Relaxed surfaces of CrB (I41/amd)

Miller indices refer to the conventional cell with roughly a = 2.9 Å, c = 15.5 Å. A slab's termination, or an adsorbate's site, needn't be the most stable one. Unless it was free, the lattice is the bulk crystal's, which may come from another functional.

A (112) slab with B4 beyond the crystal's formula (B44Cr40), relaxed in PBEsol:
84
Lattice="4.091 0 0 0 16.0667 0 0 0 26.8777" pbc="T T F"
B 1.691 11.027 7.969
B 3.212 10.542 8.273
B 0.467 11.687 8.886
B 0.537 3.687 9.138
B 1.51 7.663 9.122
B 1.513 15.73 9.146
Cr 3.595 8.263 9.418
Cr 2.525 12.248 9.386
Cr 3.588 0.219 9.471
Cr 2.557 4.243 9.467
B 3.577 2.396 9.584
B 2.583 6.416 9.586
B 2.55 14.439 9.629
Cr 1.524 1.758 9.736
Cr 0.537 5.781 9.733
Cr 1.577 9.743 9.669
Cr 0.513 13.82 9.76
B 3.638 10.427 9.897
B 2.582 3.043 11.086
B 3.569 7.079 11.08
B 2.565 11.124 11.104
B 3.553 15.097 11.101
Cr 0.524 11.72 11.246
Cr 0.504 3.672 11.305
Cr 1.555 7.689 11.293
Cr 1.541 15.729 11.307
Cr 3.599 1.222 11.614
Cr 2.547 5.241 11.606
Cr 3.588 9.252 11.664
Cr 2.536 13.294 11.661
B 1.548 1.827 11.828
B 0.507 5.845 11.817
B 1.548 9.871 11.818
B 0.499 13.883 11.833
B 0.523 2.55 13.087
B 1.533 6.568 13.08
B 0.512 10.594 13.064
B 1.517 14.609 13.097
Cr 2.573 3.162 13.219
Cr 3.579 7.171 13.225
Cr 2.559 11.19 13.245
Cr 3.562 15.217 13.238
Cr 0.529 4.716 13.64
Cr 1.532 8.743 13.633
Cr 1.518 0.704 13.658
Cr 0.512 12.763 13.652
B 3.568 1.316 13.79
B 2.574 5.324 13.781
B 3.578 9.34 13.814
B 2.558 13.366 13.798
B 3.592 6.051 15.045
B 2.543 2.04 15.05
B 2.543 10.062 15.06
B 3.584 14.089 15.061
Cr 1.555 6.639 15.217
Cr 0.503 10.682 15.214
Cr 0.492 2.644 15.264
Cr 1.544 14.692 15.271
Cr 3.587 0.194 15.573
Cr 2.55 4.204 15.571
Cr 3.567 8.213 15.631
Cr 2.536 12.244 15.585
B 1.509 0.823 15.792
B 0.538 4.836 15.777
B 1.526 8.809 15.774
B 0.522 12.854 15.798
B 0.453 9.506 16.981
Cr 2.567 2.109 17.142
Cr 3.578 6.113 17.117
Cr 3.554 14.152 17.144
B 1.541 5.494 17.249
Cr 2.514 10.19 17.209
B 0.514 1.471 17.294
B 1.508 13.518 17.292
Cr 0.503 3.648 17.407
Cr 1.534 15.69 17.411
Cr 1.566 7.686 17.491
Cr 0.496 11.671 17.46
B 3.554 0.179 17.74
B 2.578 4.203 17.732
B 2.581 12.27 17.756
B 3.624 8.247 17.992
B 0.879 9.391 18.605
B 2.4 8.906 18.909

A (112) slab with B2 beyond the crystal's formula (B48Cr46), relaxed in PBEsol:
94
Lattice="4.091 0 0 0 16.0667 0 0 0 24.8997" pbc="T T F"
B 2.567 4.157 7.111
B 3.56 0.156 7.176
B 2.588 12.149 7.192
Cr 0.494 4.742 7.448
Cr 1.538 0.722 7.501
Cr 0.524 12.741 7.507
B 1.514 2.892 7.585
B 0.522 14.929 7.62
B 1.555 10.82 7.658
Cr 3.564 2.264 7.758
Cr 2.553 6.194 7.784
B 0.484 6.854 7.759
Cr 3.582 10.312 7.843
Cr 2.574 14.278 7.779
B 1.818 9.046 7.854
B 1.493 7.673 8.944
B 0.529 3.563 9.101
B 0.549 11.583 9.149
B 1.518 15.592 9.122
Cr 3.541 8.214 9.197
Cr 3.593 0.159 9.337
Cr 2.541 4.216 9.29
Cr 2.558 12.228 9.347
Cr 1.55 1.735 9.632
Cr 0.5 5.762 9.648
Cr 1.544 9.795 9.74
Cr 0.505 13.773 9.659
B 3.587 2.339 9.835
B 2.528 6.401 9.819
B 3.596 10.388 9.883
B 2.554 14.385 9.864
B 2.561 3.063 11.088
B 3.573 7.103 11.054
B 2.574 11.115 11.134
B 3.579 15.111 11.121
Cr 0.516 3.669 11.234
Cr 1.522 7.694 11.207
Cr 0.524 11.721 11.275
Cr 1.53 15.713 11.258
Cr 2.55 5.249 11.63
Cr 3.577 1.222 11.677
Cr 3.587 9.254 11.651
Cr 2.572 13.275 11.697
B 1.53 1.825 11.821
B 0.504 5.851 11.807
B 1.541 9.862 11.837
B 0.52 13.874 11.85
B 0.516 2.562 13.078
B 1.525 6.58 13.05
B 0.505 10.593 13.063
B 1.541 14.603 13.093
Cr 2.56 3.165 13.222
Cr 3.565 7.179 13.203
Cr 2.55 11.2 13.249
Cr 3.586 15.205 13.27
Cr 0.515 4.741 13.642
Cr 1.521 8.733 13.625
Cr 1.529 0.719 13.666
Cr 0.523 12.76 13.692
B 3.576 1.324 13.811
B 2.557 5.343 13.779
B 3.562 9.339 13.765
B 2.563 13.351 13.846
B 3.583 6.069 15.036
B 2.54 10.066 15.017
B 2.549 2.048 15.064
B 3.608 14.054 15.081
Cr 1.541 6.681 15.241
Cr 0.501 10.659 15.16
Cr 0.496 2.653 15.268
Cr 1.545 14.693 15.252
Cr 3.595 0.171 15.609
Cr 2.544 4.229 15.562
Cr 3.579 8.227 15.552
Cr 2.596 12.24 15.703
B 1.517 0.824 15.799
B 0.527 4.862 15.778
B 1.497 8.871 15.751
B 0.553 12.781 15.955
B 0.227 11.408 17.045
Cr 2.573 2.124 17.142
Cr 3.562 6.176 17.121
Cr 2.555 10.142 17.057
B 1.562 13.601 17.141
Cr 3.584 14.26 17.116
B 0.491 9.634 17.242
B 0.531 1.496 17.315
B 1.523 5.525 17.279
Cr 0.507 3.666 17.399
Cr 1.521 7.713 17.393
Cr 1.552 15.712 17.452
B 2.577 4.231 17.724
B 3.548 8.305 17.707
B 3.57 0.23 17.789

A (112) slab with B8 beyond the crystal's formula (B48Cr40), relaxed in PBEsol:
88
Lattice="8.0333 0 0 0 8.1819 0 0 0 26.8777" pbc="T T F"
B 2.911 6.442 7.936
B 2.204 7.915 8.001
B 1.998 1.298 8.242
B 2.465 4.907 8.348
B 3.762 7.573 8.981
B 7.655 2.586 9.111
B 3.633 3.607 9.063
B 7.658 6.656 9.116
Cr 0.235 0.469 9.361
Cr 4.19 1.543 9.361
Cr 0.232 4.582 9.423
Cr 4.204 5.593 9.424
B 6.41 1.504 9.574
B 6.401 5.594 9.611
Cr 1.746 2.59 9.657
Cr 5.761 3.532 9.737
Cr 1.729 6.576 9.73
Cr 5.809 7.646 9.726
B 2.402 0.458 9.776
B 2.38 4.553 9.971
B 7.081 0.527 11.065
B 3.067 1.521 11.08
B 7.071 4.61 11.082
B 3.095 5.612 11.156
Cr 3.679 7.667 11.241
Cr 7.691 2.537 11.281
Cr 3.677 3.555 11.28
Cr 7.692 6.624 11.28
Cr 1.223 0.499 11.631
Cr 5.249 1.535 11.614
Cr 5.268 5.638 11.649
Cr 1.198 4.606 11.716
B 1.822 2.542 11.824
B 5.843 3.58 11.824
B 1.834 6.637 11.831
B 5.851 7.674 11.803
B 2.559 7.674 13.047
B 6.571 2.561 13.085
B 2.552 3.569 13.086
B 6.571 6.657 13.082
Cr 7.17 0.52 13.212
Cr 3.163 1.528 13.216
Cr 7.17 4.604 13.239
Cr 3.158 5.618 13.253
Cr 0.709 6.655 13.624
Cr 4.73 7.669 13.639
Cr 0.704 2.563 13.661
Cr 4.73 3.571 13.665
B 1.314 0.522 13.791
B 5.329 1.53 13.792
B 1.308 4.599 13.831
B 5.329 5.616 13.795
B 2.033 5.636 15.047
B 6.057 0.511 15.054
B 2.044 1.549 15.054
B 6.049 4.599 15.075
Cr 2.644 3.592 15.247
Cr 6.632 6.635 15.228
Cr 2.669 7.667 15.162
Cr 6.651 2.556 15.264
Cr 0.189 0.536 15.598
Cr 4.209 1.554 15.597
Cr 0.188 4.606 15.637
Cr 4.208 5.649 15.598
B 0.772 6.661 15.721
B 0.8 2.569 15.798
B 4.819 3.564 15.812
B 4.829 7.663 15.796
B 1.486 7.72 16.906
Cr 6.139 0.559 17.141
B 1.465 3.633 17.102
Cr 2.137 5.697 17.148
Cr 2.121 1.501 17.22
Cr 6.091 4.627 17.152
B 5.49 2.587 17.304
B 5.499 6.679 17.267
Cr 7.71 2.548 17.517
Cr 3.632 3.622 17.516
Cr 7.696 6.68 17.453
Cr 3.635 7.691 17.454
B 0.234 0.484 17.815
B 4.245 1.505 17.766
B 4.242 5.617 17.762
B 0.105 4.7 17.896
B 1.402 7.366 18.53
B 1.869 2.793 18.636
B 1.662 4.358 18.877
B 0.956 5.831 18.942

A (112) slab with Cr2 beyond the crystal's formula (B46Cr48), relaxed in PBEsol:
94
Lattice="4.091 0 0 0 16.0667 0 0 0 24.8997" pbc="T T F"
B 3.566 1.204 7.138
B 3.56 9.293 7.162
B 2.587 13.296 7.169
Cr 1.551 1.784 7.479
Cr 0.478 5.866 7.497
Cr 1.539 9.841 7.491
Cr 0.512 13.846 7.502
B 0.536 8.015 7.582
B 1.54 12.006 7.612
B 0.528 16.005 7.607
Cr 3.576 3.237 7.811
B 1.518 3.93 7.763
Cr 2.586 7.356 7.811
Cr 3.584 11.375 7.762
Cr 2.574 15.383 7.766
B 1.514 0.595 9.122
B 0.519 4.61 9.089
B 1.515 8.628 9.114
B 0.541 12.648 9.123
Cr 2.55 5.224 9.221
Cr 3.592 1.236 9.316
Cr 3.593 9.264 9.326
Cr 2.552 13.276 9.338
Cr 0.491 6.783 9.608
Cr 1.561 10.817 9.632
Cr 0.494 14.842 9.642
Cr 1.539 2.773 9.666
B 3.599 11.424 9.845
B 2.548 15.442 9.848
B 3.587 3.395 9.862
B 2.543 7.401 9.852
B 3.574 0.094 11.107
B 2.552 4.131 11.079
B 3.573 8.119 11.091
B 2.567 12.138 11.099
Cr 0.514 4.715 11.238
Cr 1.525 8.726 11.244
Cr 1.529 0.694 11.255
Cr 0.523 12.743 11.252
Cr 3.574 2.271 11.673
Cr 2.56 6.28 11.665
Cr 3.574 10.294 11.673
Cr 2.564 14.314 11.674
B 1.533 2.873 11.829
B 0.514 6.88 11.813
B 1.531 10.9 11.822
B 0.517 14.92 11.83
B 0.512 3.598 13.071
B 1.529 7.618 13.07
B 0.515 11.638 13.078
B 1.532 15.657 13.087
Cr 3.576 0.191 13.235
Cr 2.562 4.2 13.227
Cr 3.573 8.223 13.225
Cr 2.562 12.244 13.226
Cr 0.516 5.777 13.644
Cr 1.523 9.795 13.648
Cr 1.532 1.756 13.662
Cr 0.52 13.812 13.656
B 3.584 2.34 13.821
B 2.562 6.377 13.793
B 3.57 10.4 13.801
B 2.563 14.418 13.809
B 2.55 3.076 15.038
B 3.594 15.137 15.048
B 3.588 7.095 15.052
B 2.537 11.113 15.054
Cr 0.507 3.698 15.234
Cr 1.551 7.696 15.258
Cr 0.485 11.72 15.268
Cr 1.554 15.755 15.292
Cr 2.545 5.235 15.584
Cr 3.584 9.261 15.562
Cr 2.543 13.274 15.574
Cr 3.586 1.246 15.678
B 1.526 1.861 15.811
B 0.531 5.876 15.778
B 1.505 9.89 15.777
B 0.53 13.91 15.785
B 0.527 2.541 17.137
Cr 2.561 3.234 17.088
Cr 3.562 7.155 17.134
Cr 2.552 11.163 17.138
Cr 3.551 15.182 17.089
B 1.517 6.532 17.293
B 0.506 10.532 17.288
B 1.509 14.523 17.318
Cr 1.567 0.605 17.402
Cr 0.494 4.687 17.42
Cr 1.533 8.692 17.398
Cr 0.507 12.697 17.409
B 3.549 9.242 17.731
B 2.577 13.245 17.737
B 2.57 5.267 17.762
